Relaxed point defects in Cu6GeSi2S9 (Cc)

Each is one defect in a periodic cell, named by the atoms that it adds and removes. Nearby atoms may have rearranged, and its site needn't be the most stable one. Unless it was free, the lattice is the bulk crystal's, which may come from another functional.

S in place of one Cu atom (Cu35Ge6S55Si12, charge +1), loosely relaxed in r2SCAN:
108
Lattice="-9.5217 5.5683 0.0095 -9.5217 -5.5683 0.0095 0.2939 0 18.0368" pbc="T T T"
S -12.67 0.97 0.015
Ge -16.902 0.974 0.62
Ge -10.545 1.001 0.638
Ge -4.195 0.992 0.593
Cu -13.628 -0.937 0.741
Cu -7.292 2.869 0.743
Cu -10.445 4.64 0.737
Cu -10.463 -2.707 0.762
Cu -7.219 -0.934 0.754
Cu -13.64 2.873 0.755
S -4.119 0.882 2.938
S -10.498 -2.63 3.029
S -13.594 -0.918 3.024
S -7.239 -0.916 3.028
S -16.826 0.863 2.97
S -10.48 0.873 2.974
S -13.677 2.938 3.025
S -7.335 2.93 3.016
S -10.426 4.65 3.018
Si -11.577 -0.928 3.63
Si -5.217 -0.919 3.613
Si -8.408 4.635 3.616
Cu -14.621 0.984 3.744
Cu -8.275 0.984 3.747
Cu -1.925 0.985 3.734
Cu -5.147 2.776 3.741
Cu -8.307 -2.794 3.76
Cu -11.495 2.781 3.761
S -11.504 -0.843 5.868
S -5.15 -0.842 5.852
S -8.347 4.707 5.854
S -8.356 -2.904 6.028
S -14.606 0.93 6.022
S -8.26 0.916 6.028
S -1.917 0.919 6.01
S -11.523 2.67 6.025
S -5.177 2.664 6.001
Si -9.415 -4.627 6.593
Si -12.585 0.958 6.603
Si -6.233 0.955 6.592
Cu -12.494 -2.752 6.706
Cu -6.141 -2.749 6.715
Cu -15.688 -0.966 6.684
Cu -2.984 -0.962 6.735
Cu -9.333 -0.966 6.758
Cu -9.329 2.793 6.75
S -9.294 -4.717 8.808
S -12.496 0.881 8.83
S -6.112 0.879 8.821
S -15.765 -0.976 8.943
S -12.546 -2.773 8.955
S -6.17 -2.775 8.966
S -9.398 -0.974 9.031
S -3.036 -0.991 8.997
S -9.332 2.755 9.015
Ge -13.661 -0.982 9.584
Ge -7.259 -0.976 9.593
Ge -10.443 4.569 9.613
Cu -10.407 -2.879 9.654
Cu -16.672 0.92 9.739
Cu -3.966 0.916 9.744
Cu -7.158 2.703 9.731
Cu -10.351 0.923 9.803
Cu -13.553 2.705 9.752
S -10.223 -3.247 11.87
S -13.58 -0.866 11.885
S -7.159 -0.887 11.982
S -16.657 0.898 12.028
S -3.921 0.895 12.035
S -13.594 2.612 12.024
S -7.141 2.648 12.019
S -10.357 4.561 11.984
S -10.215 1.016 12.107
Si -1.897 0.816 12.605
Si -14.643 0.874 12.588
Si -8.111 0.938 12.691
Cu -8.134 -2.795 12.799
Cu -4.961 -0.989 12.761
Cu -11.477 2.771 12.812
Cu -4.948 2.803 12.752
Cu -8.151 4.565 12.752
S -10.638 -0.833 13.119
S -14.54 0.838 14.852
S -8.115 0.889 14.924
S -1.826 0.854 14.861
S -4.92 -0.927 15.043
S -4.981 2.921 15.016
S -8.089 4.652 15.035
S -8.188 -2.67 15.059
S -11.353 2.924 15.065
S -11.221 -0.778 15.201
Si -15.588 -0.948 15.633
Si -2.905 -0.929 15.638
Cu -12.311 -2.732 15.731
Si -9.109 -0.92 15.729
Cu -9.177 -4.61 15.767
Cu -5.969 -2.822 15.754
Cu -5.929 0.993 15.767
Cu -12.431 1.065 15.804
Cu -9.148 2.783 15.766
S -15.472 -0.89 17.85
S -2.775 -0.883 17.848
S -9.084 -0.883 17.915
S -9.206 -4.597 18.029
S -12.304 -2.781 17.985
S -5.966 -2.814 18.001
S -6.018 0.981 18.023
S -9.144 2.775 18.007

Cu in place of one S atom (Cu37Ge6S53Si12, charge +1), loosely relaxed in r2SCAN:
108
Lattice="-9.5217 5.5683 0.0095 -9.5217 -5.5683 0.0095 0.2939 0 18.0368" pbc="T T T"
S -6.278 0.966 0.035
Ge -16.929 0.983 0.6
Ge -10.539 1.033 0.595
Ge -4.124 1.227 0.572
Cu -7.268 -0.929 0.74
Cu -7.299 2.835 0.736
Cu -13.675 2.921 0.746
Cu -10.507 4.648 0.721
Cu -10.068 -2.616 0.848
Cu -13.815 -0.507 0.908
Cu -12.513 -2.593 1.618
S -16.849 0.824 2.95
S -10.577 -2.647 3.022
S -7.287 -0.966 3.034
S -4.178 0.738 2.979
S -10.474 0.89 2.972
S -13.712 2.879 3.026
S -7.322 2.912 3.016
S -10.432 4.63 3.013
S -13.577 -0.986 3.06
Si -8.416 4.601 3.628
Cu -8.308 -2.866 3.747
Si -5.269 -0.995 3.663
Si -11.536 -0.858 3.696
Cu -1.988 0.924 3.741
Cu -14.674 0.953 3.739
Cu -5.135 2.66 3.743
Cu -8.262 0.968 3.752
Cu -11.53 2.778 3.767
S -11.499 -0.853 5.9
S -5.174 -0.897 5.895
S -8.335 4.709 5.862
S -8.366 -2.913 6.006
S -14.597 0.882 6.019
S -8.251 0.916 6.03
S -1.916 0.912 6.02
S -5.174 2.646 6.022
S -11.514 2.663 6.029
Si -9.415 -4.631 6.613
Si -6.228 0.931 6.618
Si -12.581 0.966 6.636
Cu -12.499 -2.773 6.744
Cu -6.164 -2.811 6.73
Cu -2.985 -0.974 6.737
Cu -9.307 2.808 6.743
Cu -15.682 -0.988 6.754
Cu -9.311 -0.969 6.752
S -9.278 -4.696 8.828
S -12.459 0.879 8.845
S -6.104 0.873 8.836
S -12.468 -2.779 8.991
S -6.128 -2.788 8.98
S -15.717 -0.986 9.016
S -9.364 -0.984 9.011
S -3.016 -0.979 9.004
S -9.294 2.788 8.992
Ge -13.597 -0.998 9.617
Ge -7.242 -0.995 9.606
Ge -10.417 4.576 9.609
Cu -3.954 0.927 9.75
Cu -10.322 -2.877 9.767
Cu -16.651 0.922 9.759
Cu -10.299 0.926 9.757
Cu -13.506 2.704 9.773
Cu -7.154 2.696 9.782
S -10.341 -2.939 12.041
S -13.513 -0.888 11.979
S -7.144 -0.877 11.96
S -3.906 0.908 12.041
S -13.517 2.629 12.048
S -10.316 4.685 11.961
S -16.606 0.909 12.05
S -10.259 0.895 12.051
S -7.156 2.628 12.057
Si -14.585 0.921 12.632
Si -8.233 0.919 12.634
Si -1.879 0.91 12.614
Cu -8.145 -2.778 12.761
Cu -11.315 -1.006 12.796
Cu -4.95 -0.985 12.757
Cu -11.322 2.781 12.766
Cu -4.958 2.764 12.84
Cu -8.116 4.585 12.761
S -14.506 0.845 14.885
S -8.154 0.839 14.879
S -1.8 0.833 14.865
S -8.181 -2.679 15.033
S -4.919 -0.935 15.036
S -11.322 2.933 15.033
S -11.257 -0.864 15.087
S -5.024 2.855 15.118
S -8.064 4.652 15.056
Cu -12.336 -2.771 15.207
Si -9.217 -0.953 15.601
Si -2.902 -0.956 15.645
Si -15.564 -0.941 15.637
Cu -5.98 -2.815 15.75
Cu -12.353 1.037 15.717
Cu -9.161 -4.601 15.761
Cu -5.998 0.906 15.823
Cu -9.122 2.76 15.751
S -9.086 -0.816 17.83
S -2.812 -0.809 17.832
S -15.486 -0.895 17.881
S -9.248 -4.586 18.019
S -5.994 -2.802 17.996
S -12.349 1.063 17.978
S -9.144 2.816 17.999

Cu in place of one S atom (Cu37Ge6S53Si12, charge -1), loosely relaxed in r2SCAN:
108
Lattice="-9.5217 5.5683 0.0095 -9.5217 -5.5683 0.0095 0.2939 0 18.0368" pbc="T T T"
S -6.298 -2.745 0.044
Ge -16.922 1.014 0.632
Ge -10.568 1.007 0.611
Ge -4.216 0.995 0.588
Cu -10.472 -2.682 0.747
Cu -13.633 -0.912 0.736
Cu -7.309 2.881 0.742
Cu -10.455 4.653 0.718
Cu -7.296 -0.852 0.751
Cu -13.647 2.884 0.754
S -4.126 0.87 2.938
S -10.493 -2.623 3.018
S -13.581 -0.909 3.022
S -7.238 -0.904 3.036
S -16.831 0.87 2.974
S -10.474 0.881 2.958
S -13.675 2.941 3.03
S -7.327 2.931 3.012
S -10.409 4.638 3.004
Si -11.562 -0.913 3.631
Si -5.217 -0.921 3.634
Si -8.396 4.635 3.627
Cu -1.918 0.982 3.697
Cu -5.131 2.778 3.719
Cu -8.308 -2.785 3.766
Cu -14.621 0.986 3.752
Cu -8.28 0.993 3.752
Cu -11.49 2.781 3.77
S -11.48 -0.85 5.841
S -5.134 -0.847 5.865
S -8.281 4.703 5.854
S -8.313 -2.912 6.03
S -1.843 0.843 5.969
S -14.572 0.916 6.023
S -8.239 0.912 6.03
S -11.492 2.645 6.028
S -5.163 2.655 5.976
Cu -12.45 -2.794 6.517
Si -9.361 -4.642 6.605
Si -6.213 0.958 6.609
Cu -9.317 -0.977 6.744
Si -12.559 0.943 6.674
Cu -9.29 2.811 6.743
Cu -6.096 -2.767 6.752
Cu -15.622 -0.981 6.756
Cu -2.953 -0.987 6.751
S -12.403 -2.898 8.738
S -9.199 -4.744 8.817
S -12.467 0.789 8.831
S -6.104 0.886 8.826
S -6.115 -2.803 8.997
S -3.017 -1.062 9.009
S -15.592 -1.017 8.999
S -9.359 -1.007 9.007
S -9.292 2.772 8.994
Cu -10.336 -2.94 9.646
Ge -7.233 -1.006 9.588
Cu -3.924 0.914 9.642
Ge -10.412 4.567 9.586
Cu -10.329 0.904 9.695
Cu -7.138 2.739 9.743
Ge -13.468 -1.243 9.817
Cu -16.545 0.853 9.829
Cu -13.495 2.617 9.832
S -10.38 -2.95 11.946
S -7.181 -0.839 11.966
S -10.314 0.927 12.018
S -3.915 0.917 11.95
S -7.23 2.672 12.038
S -10.332 4.703 11.968
Cu -13.457 -1.015 12.11
S -16.58 0.982 12.114
S -13.578 2.639 12.108
Si -8.287 0.943 12.617
Si -1.913 0.912 12.611
Cu -8.236 -2.75 12.748
Cu -4.985 -0.958 12.748
Si -14.509 0.811 12.793
Cu -11.399 2.82 12.752
Cu -8.127 4.674 12.758
Cu -10.963 -1.045 12.857
Cu -5.189 2.434 12.952
S -8.182 0.886 14.873
S -1.844 0.867 14.855
S -8.235 -2.626 15.035
S -4.942 -0.866 15.036
S -11.386 2.922 15.037
S -11.29 -0.861 15.071
S -14.626 1.008 15.082
S -4.963 3.03 15.06
S -8.102 4.665 15.058
Si -9.259 -0.9 15.638
Si -2.919 -0.933 15.61
Si -15.605 -0.839 15.674
Cu -5.954 1.073 15.707
Cu -9.185 2.786 15.743
Cu -9.182 -4.58 15.753
Cu -12.283 -2.786 15.772
Cu -6.098 -2.65 15.844
Cu -12.419 1.014 15.773
S -2.789 -0.869 17.832
S -15.498 -0.861 17.896
S -9.139 -0.856 17.859
S -9.217 -4.575 18.021
S -12.328 -2.782 18.014
S -12.39 0.991 18.039
S -6.035 1.009 17.987
S -9.156 2.784 17.992

Cu in place of one S atom (Cu37Ge6S53Si12, charge -3), loosely relaxed in r2SCAN:
108
Lattice="-9.5217 5.5683 0.0095 -9.5217 -5.5683 0.0095 0.2939 0 18.0368" pbc="T T T"
S -12.704 1.002 0.011
S -6.283 -2.657 0.053
Ge -10.583 1.018 0.582
Ge -16.883 1.074 0.595
Cu -10.562 -2.673 0.728
Cu -13.61 -0.961 0.71
Cu -7.271 -0.735 0.728
Cu -7.302 2.89 0.71
Cu -13.619 2.956 0.737
Cu -10.395 4.678 0.652
Ge -4.318 0.807 0.763
S -10.469 0.9 2.945
S -10.469 -2.585 3.013
S -13.59 -0.866 3.022
S -7.151 -0.838 3.04
S -16.811 0.911 2.961
S -13.664 3.048 3.044
S -7.328 2.967 2.992
S -10.4 4.671 2.962
Si -11.568 -0.892 3.607
S -4.081 1.003 3.557
Si -8.39 4.679 3.587
Cu -8.268 -2.702 3.742
Cu -8.266 1.017 3.737
Cu -1.807 1.008 3.738
Cu -14.582 1.072 3.742
Cu -11.49 2.81 3.75
Si -5.136 -0.782 3.764
Cu -5.227 2.94 3.856
S -11.497 -0.856 5.834
S -8.295 4.711 5.842
S -8.327 -2.92 6.017
S -5.214 -0.913 6.011
S -1.831 0.842 6.027
S -14.585 0.913 6.025
S -8.246 0.916 6.028
S -11.513 2.639 6.022
S -5.227 2.708 6.139
Cu -12.475 -2.795 6.543
Si -9.356 -4.648 6.62
Cu -9.329 -0.978 6.714
Cu -2.992 -0.993 6.744
Si -12.571 0.931 6.664
Si -6.228 0.955 6.652
Cu -9.306 2.812 6.717
Cu -6.167 -2.833 6.815
Cu -15.688 -0.912 6.831
S -9.182 -4.761 8.833
S -12.402 -2.902 8.767
S -12.475 0.768 8.825
S -6.122 0.867 8.866
S -3.012 -1.068 9.003
S -9.358 -1.037 8.978
S -9.293 2.765 8.969
S -6.14 -2.84 9.051
S -15.601 -1.01 9.073
Cu -10.329 -2.964 9.65
Ge -7.244 -1.028 9.599
Cu -10.327 0.885 9.632
Cu -3.93 0.902 9.639
Ge -10.409 4.559 9.578
Cu -7.149 2.721 9.747
Cu -13.486 2.599 9.785
Ge -13.472 -1.269 9.871
Cu -16.576 0.836 9.901
S -10.39 -2.967 11.938
S -10.325 0.866 11.94
S -3.911 0.859 11.935
S -10.323 4.678 11.937
S -7.2 -0.865 11.959
S -7.253 2.633 12.03
S -13.599 2.619 12.057
Cu -13.518 -1.068 12.181
S -16.598 0.973 12.164
Si -8.324 0.908 12.606
Si -1.908 0.885 12.604
Cu -11.397 2.773 12.619
Cu -5.016 -1 12.736
Cu -8.264 -2.754 12.762
Si -14.511 0.814 12.804
Cu -8.13 4.633 12.76
Cu -10.991 -1.063 12.859
Cu -5.214 2.347 12.932
S -1.817 0.823 14.803
S -8.181 0.859 14.824
S -11.327 2.822 14.87
S -8.228 -2.622 15.039
S -14.425 -2.472 14.969
S -4.889 -0.888 14.995
S -11.29 -0.899 15.069
S -14.615 1.033 15.088
S -8.085 4.65 15.06
Si -2.841 -1.045 15.547
Si -9.267 -0.904 15.649
Cu -5.86 1.126 15.551
Cu -9.165 -4.587 15.75
Si -15.584 -0.83 15.672
Cu -9.184 2.753 15.718
Cu -12.269 -2.865 15.791
Cu -12.385 1.004 15.777
Cu -6.083 -2.623 15.853
S -2.659 -0.952 17.627
S -6.133 1.084 17.771
S -9.161 -0.862 17.857
S -15.484 -0.849 17.884
S -9.192 -4.523 18.02
S -12.384 -2.856 18.005
S -9.161 2.78 17.965

Cu in place of one Si atom (Cu37Ge6S54Si11, charge -3), loosely relaxed in r2SCAN:
108
Lattice="-9.5217 5.5683 0.0095 -9.5217 -5.5683 0.0095 0.2939 0 18.0368" pbc="T T T"
S -12.675 0.971 0.012
Ge -10.558 0.97 0.64
Ge -4.253 0.97 0.612
Cu -7.282 -0.935 0.706
Ge -16.903 0.956 0.688
Cu -7.306 2.844 0.689
Cu -10.484 -2.719 0.772
Cu -13.619 -0.937 0.753
Cu -13.653 2.864 0.774
Cu -10.443 4.641 0.752
S -4.1 0.88 2.946
S -7.311 2.931 2.941
S -10.486 -2.63 3.032
S -13.586 -0.911 3.043
S -7.225 -0.879 2.978
S -16.84 0.892 3.007
S -10.483 0.872 2.979
S -13.673 2.958 3.044
S -10.382 4.66 3.027
Si -5.225 -0.894 3.638
Si -11.564 -0.945 3.661
Cu -8.259 1.007 3.74
Cu -5.16 2.764 3.742
Si -8.367 4.604 3.726
Cu -8.266 -2.751 3.798
Cu -14.632 0.996 3.761
Cu -1.94 0.988 3.784
Cu -11.467 2.8 3.77
S -5.169 -0.825 5.844
S -8.281 4.693 5.818
S -11.487 -0.857 5.883
S -8.257 -2.828 5.992
S -14.579 0.95 6.045
S -8.259 0.942 6.015
S -2.029 0.92 5.982
S -11.515 2.704 6.036
S -5.2 2.694 6.009
Si -12.552 0.971 6.588
Si -6.24 0.974 6.567
Cu -9.424 -4.607 6.663
Cu -12.512 -2.797 6.692
Cu -6.159 -2.728 6.732
Cu -9.27 -0.995 6.712
Cu -15.693 -0.936 6.702
Cu -2.986 -0.928 6.734
Cu -9.298 2.845 6.697
S -12.433 0.879 8.818
S -6.089 0.879 8.803
S -9.257 -4.66 8.931
S -12.45 -2.771 8.936
S -6.104 -2.789 8.994
S -15.698 -0.973 8.985
S -9.362 -0.989 8.994
S -2.964 -0.998 9.013
S -9.307 2.821 8.967
Ge -13.576 -0.997 9.575
Ge -7.236 -0.998 9.555
Ge -10.338 4.684 9.606
Cu -10.279 0.938 9.714
Cu -3.913 0.926 9.698
Cu -7.16 2.708 9.72
Cu -10.333 -2.874 9.798
Cu -16.662 0.908 9.771
Cu -13.481 2.7 9.771
S -13.506 -0.858 12.001
S -7.157 -0.865 11.967
S -10.264 0.919 12.027
S -3.906 0.914 12.019
S -7.184 2.631 12.022
S -10.341 4.693 12.044
S -10.374 -2.926 12.091
S -16.597 0.913 12.07
S -13.533 2.626 12.061
Si -8.243 0.918 12.62
Si -14.584 0.913 12.67
Si -1.89 0.91 12.655
Cu -4.987 2.786 12.746
Cu -8.16 -2.777 12.764
Cu -11.313 -0.955 12.777
Cu -4.956 -0.971 12.755
Cu -11.347 2.78 12.782
Cu -8.127 4.591 12.767
S -14.525 0.836 14.923
S -8.188 0.841 14.874
S -1.84 0.833 14.908
S -8.194 -2.669 15.041
S -4.922 -0.946 15.041
S -5.004 2.898 15.015
S -11.275 -0.924 15.064
S -11.368 2.886 15.055
S -8.089 4.634 15.056
Si -9.251 -0.958 15.641
Si -2.903 -0.971 15.646
Si -15.587 -0.969 15.651
Cu -6 0.964 15.692
Cu -9.167 -4.606 15.769
Cu -12.342 -2.818 15.772
Cu -6 -2.822 15.771
Cu -12.353 0.962 15.787
Cu -9.164 2.749 15.759
S -15.468 -0.908 17.846
S -2.79 -0.898 17.847
S -9.138 -0.906 17.852
S -6.058 0.955 17.946
S -9.198 -4.6 18.029
S -12.341 -2.816 18.018
S -5.983 -2.825 18.015
S -9.174 2.758 18.003

Cu in place of one Si atom (Cu37Ge6S54Si11, charge -2, atomic moments summing to 0.9 μB), relaxed in r2SCAN:
108
Lattice="-9.5217 5.5683 0.0095 -9.5217 -5.5683 0.0095 0.2939 0 18.0368" pbc="T T T"
Ge -10.556 0.97 0.632
Ge -4.235 0.97 0.599
Cu -7.279 -0.938 0.705
Ge -16.905 0.959 0.671
Cu -7.305 2.843 0.687
Cu -10.48 -2.716 0.764
Cu -13.623 -0.936 0.752
Cu -13.65 2.859 0.769
Cu -10.442 4.639 0.752
S -4.105 0.88 2.938
S -7.313 2.919 2.941
S -10.485 -2.624 3.027
S -13.585 -0.916 3.043
S -7.217 -0.89 2.981
S -16.832 0.873 2.991
S -10.473 0.87 2.979
S -13.666 2.947 3.041
S -10.388 4.659 3.028
Si -5.215 -0.906 3.618
Si -11.563 -0.935 3.654
Cu -8.249 0.994 3.743
Cu -5.167 2.768 3.742
Si -8.37 4.596 3.703
Cu -8.275 -2.752 3.78
Cu -14.629 0.99 3.757
Cu -1.951 0.995 3.776
Cu -11.464 2.795 3.768
S -8.281 4.639 5.813
S -11.492 -0.843 5.887
S -5.146 -0.83 5.851
S -8.295 -2.818 5.976
S -14.596 0.947 6.042
S -8.245 0.942 6.021
S -1.958 0.965 5.984
S -11.529 2.705 6.036
S -5.172 2.681 6.009
Si -12.568 0.975 6.598
Si -6.231 0.971 6.591
Cu -9.349 -4.644 6.656
Cu -12.51 -2.792 6.705
Cu -6.179 -2.711 6.719
Cu -15.688 -0.959 6.692
Cu -9.282 -0.979 6.711
Cu -2.973 -0.877 6.707
Cu -9.326 2.821 6.718
S -12.446 0.886 8.826
S -6.09 0.884 8.82
S -9.275 -4.664 8.959
S -12.458 -2.757 8.965
S -6.124 -2.778 8.984
S -15.705 -0.966 8.981
S -9.369 -0.98 9.002
S -2.968 -0.984 9.004
S -9.309 2.816 8.984
Ge -13.59 -0.985 9.589
Ge -7.248 -0.986 9.577
Ge -10.349 4.669 9.624
Cu -10.29 0.94 9.733
Cu -3.916 0.93 9.717
Cu -7.158 2.716 9.733
Cu -10.337 -2.864 9.811
Cu -16.663 0.918 9.773
Cu -13.494 2.711 9.764
S -13.507 -0.863 11.987
S -7.158 -0.867 11.964
S -10.268 0.918 12.037
S -3.91 0.913 12.028
S -7.184 2.63 12.028
S -10.343 4.691 12.028
S -10.371 -2.926 12.098
S -16.601 0.911 12.068
S -13.534 2.627 12.052
Si -8.247 0.92 12.626
Si -14.588 0.916 12.662
Si -1.893 0.913 12.654
Cu -8.159 -2.778 12.765
Cu -11.316 -0.958 12.778
Cu -4.957 -0.976 12.756
Cu -11.351 2.783 12.779
Cu -4.988 2.787 12.752
Cu -8.13 4.588 12.765
S -14.521 0.836 14.911
S -8.183 0.838 14.875
S -1.839 0.83 14.903
S -8.191 -2.673 15.04
S -4.923 -0.946 15.041
S -5.006 2.898 15.021
S -11.276 -0.926 15.064
S -11.365 2.884 15.051
S -8.092 4.636 15.053
Si -15.59 -0.966 15.645
Si -9.25 -0.962 15.634
Si -2.902 -0.973 15.637
Cu -5.997 0.962 15.702
Cu -9.169 -4.606 15.767
Cu -12.34 -2.819 15.77
Cu -5.996 -2.824 15.766
Cu -12.35 0.963 15.783
Cu -9.161 2.748 15.756
S -15.475 -0.902 17.85
S -2.79 -0.898 17.848
S -9.134 -0.902 17.851
S -9.199 -4.601 18.029
S -12.337 -2.812 18.018
S -5.98 -2.826 18.012
S -12.379 0.966 18.047
S -6.042 0.953 17.962
S -9.172 2.759 18.002

Cu in place of one Ge atom (Cu37Ge5S54Si12, charge -3, atomic moments summing to 1.6 μB), loosely relaxed in r2SCAN:
108
Lattice="-9.5217 5.5683 0.0095 -9.5217 -5.5683 0.0095 0.2939 0 18.0368" pbc="T T T"
S -9.478 -4.577 0.015
S -9.468 2.816 0.018
Cu -13.642 -0.916 0.639
Ge -10.566 1 0.583
Ge -4.227 0.99 0.57
Cu -10.48 -2.749 0.721
Cu -7.234 -0.982 0.653
Cu -16.867 0.901 0.663
Cu -13.714 2.915 0.738
Cu -7.312 2.888 0.734
Cu -10.456 4.722 0.733
S -10.473 0.872 2.95
S -4.118 0.868 2.924
S -10.498 -2.624 3.023
S -13.573 -0.885 2.964
S -7.236 -0.911 2.992
S -16.818 0.862 2.995
S -13.665 2.942 3.029
S -7.339 2.949 3.023
S -10.382 4.659 3.051
Si -11.57 -0.916 3.595
Si -5.223 -0.918 3.592
Cu -5.129 2.804 3.647
Si -8.335 4.719 3.627
Cu -8.298 -2.795 3.743
Cu -14.632 0.978 3.745
Cu -8.262 0.989 3.731
Cu -1.913 0.985 3.734
Cu -11.468 2.793 3.752
S -11.481 -0.824 5.847
S -5.138 -0.808 5.823
S -5.12 2.736 5.908
S -8.33 4.727 5.905
S -8.333 -2.887 6.02
S -14.568 0.919 6.025
S -1.884 0.928 6.028
S -8.217 0.952 6.009
S -11.501 2.675 6.028
Si -9.376 -4.6 6.616
Si -12.557 0.96 6.616
Si -6.175 1.039 6.555
Cu -12.467 -2.737 6.711
Cu -6.113 -2.737 6.672
Cu -2.977 -0.959 6.735
Cu -9.296 -0.941 6.723
Cu -9.299 2.816 6.748
Cu -15.666 -0.956 6.751
S -6.032 0.961 8.686
S -9.274 -4.687 8.843
S -12.427 0.882 8.84
S -6.132 -2.802 8.914
S -12.461 -2.751 8.965
S -15.707 -0.989 9.019
S -9.349 -1.01 8.969
S -3.013 -1.012 9.003
S -9.305 2.773 8.999
Ge -13.586 -0.974 9.615
Ge -10.412 4.574 9.611
Ge -7.187 -0.945 9.691
Cu -3.927 0.931 9.673
Cu -10.32 -2.867 9.768
Cu -16.641 0.934 9.761
Cu -10.252 0.876 9.768
Cu -13.553 2.677 9.762
Cu -7.154 2.673 9.757
S -10.367 -2.954 12.05
S -13.507 -0.875 11.976
S -3.922 0.898 11.98
S -13.54 2.618 12.049
S -7.19 2.571 12.047
S -10.337 4.687 11.973
S -16.619 0.89 12.057
S -10.238 0.9 12.073
S -7.194 -0.931 12.282
Si -1.919 0.907 12.635
Si -14.603 0.912 12.688
Cu -4.988 2.779 12.74
Cu -11.307 -0.985 12.778
Cu -4.944 -0.97 12.775
Si -8.227 0.867 12.757
Cu -11.335 2.777 12.775
Cu -8.122 4.54 12.761
Cu -8.22 -2.87 12.875
S -14.53 0.829 14.9
S -1.814 0.839 14.87
S -4.903 -0.91 15.047
S -8.22 0.88 14.996
S -11.371 2.903 15.046
S -5.003 2.874 14.995
S -8.08 4.64 15.036
S -8.191 -2.701 15.131
S -11.262 -0.934 15.068
Si -2.898 -0.947 15.636
Si -15.585 -1.002 15.715
Si -9.241 -0.982 15.686
Cu -9.202 -4.639 15.841
Cu -12.351 -2.823 15.763
Cu -5.961 -2.795 15.797
Cu -12.353 0.962 15.766
Cu -5.996 0.969 15.773
Cu -9.193 2.813 15.809
S -15.472 -0.908 17.822
S -9.131 -0.902 17.898
S -2.771 -0.881 17.852
S -12.325 -2.796 18.011
S -5.991 -2.846 17.998
S -12.4 1.017 18.031
S -6.051 0.988 18.034

Cu in place of one Ge atom (Cu37Ge5S54Si12, charge -1), loosely relaxed in r2SCAN:
108
Lattice="-9.5217 5.5683 0.0095 -9.5217 -5.5683 0.0095 0.2939 0 18.0368" pbc="T T T"
Cu -7.232 -0.982 0.644
Ge -10.569 0.987 0.599
Ge -4.216 0.975 0.606
Cu -10.431 4.731 0.648
Cu -10.488 -2.753 0.711
Cu -13.65 -0.944 0.666
Cu -16.842 0.89 0.661
Cu -13.715 2.913 0.737
Cu -7.323 2.86 0.746
S -10.493 -2.63 3.022
S -13.588 -0.915 2.998
S -7.242 -0.92 2.994
S -16.82 0.849 2.995
S -10.478 0.864 2.957
S -4.122 0.872 2.962
S -13.675 2.939 3.025
S -7.339 2.934 3.034
S -10.386 4.66 2.995
Si -11.573 -0.93 3.612
Si -5.233 -0.919 3.608
Si -8.348 4.702 3.624
Cu -8.295 -2.813 3.748
Cu -14.632 0.98 3.748
Cu -8.266 0.977 3.745
Cu -1.907 0.973 3.736
Cu -11.469 2.796 3.741
Cu -5.154 2.788 3.741
S -11.499 -0.835 5.864
S -5.153 -0.836 5.857
S -8.337 4.718 5.897
S -8.339 -2.888 6.032
S -14.588 0.93 6.041
S -8.246 0.926 6.035
S -1.893 0.926 6.026
S -11.511 2.675 6.019
S -5.157 2.681 6.02
Si -9.384 -4.609 6.609
Si -12.568 0.964 6.614
Si -6.219 0.969 6.602
Cu -12.47 -2.749 6.737
Cu -6.133 -2.75 6.735
Cu -15.679 -0.953 6.75
Cu -9.329 -0.958 6.746
Cu -2.977 -0.96 6.736
Cu -9.316 2.813 6.744
S -9.277 -4.678 8.839
S -12.442 0.893 8.841
S -6.095 0.893 8.826
S -12.47 -2.759 8.988
S -6.125 -2.762 8.989
S -15.701 -0.974 9.019
S -9.356 -0.973 9.014
S -3.009 -0.98 9.002
S -9.305 2.8 8.995
Ge -13.582 -0.969 9.629
Ge -7.235 -0.969 9.62
Ge -10.412 4.597 9.621
Cu -3.943 0.935 9.734
Cu -10.328 -2.862 9.773
Cu -16.644 0.933 9.761
Cu -10.296 0.93 9.761
Cu -13.504 2.705 9.785
Cu -7.156 2.707 9.766
S -10.351 -2.935 12.049
S -13.501 -0.873 11.982
S -7.149 -0.87 11.979
S -3.907 0.911 12.023
S -7.18 2.628 12.043
S -10.325 4.695 11.978
S -16.605 0.91 12.052
S -10.257 0.909 12.055
S -13.526 2.618 12.06
Si -1.893 0.922 12.638
Si -14.593 0.913 12.692
Si -8.238 0.923 12.662
Cu -8.153 -2.777 12.772
Cu -11.307 -0.981 12.781
Cu -4.948 -0.979 12.755
Cu -11.328 2.791 12.779
Cu -4.98 2.79 12.752
Cu -8.125 4.588 12.78
S -14.524 0.833 14.909
S -8.161 0.832 14.902
S -1.805 0.841 14.875
S -8.171 -2.684 15.032
S -4.904 -0.921 15.031
S -11.345 2.89 15.048
S -4.99 2.877 15.002
S -11.257 -0.931 15.066
S -8.072 4.638 15.053
Si -9.23 -0.978 15.643
Si -2.886 -0.962 15.609
Si -15.574 -0.999 15.716
Cu -9.19 -4.608 15.816
Cu -12.349 -2.82 15.767
Cu -5.995 -2.785 15.804
Cu -12.352 0.962 15.771
Cu -5.972 0.968 15.768
Cu -9.142 2.757 15.766
S -15.478 -0.932 17.844
S -2.766 -0.886 17.84
S -9.122 -0.9 17.872
S -9.147 -4.545 18.025
S -12.316 -2.807 18.016
S -6.003 -2.85 17.996
S -12.41 0.995 18.036
S -6.032 0.979 18.029
S -9.165 2.784 18.018
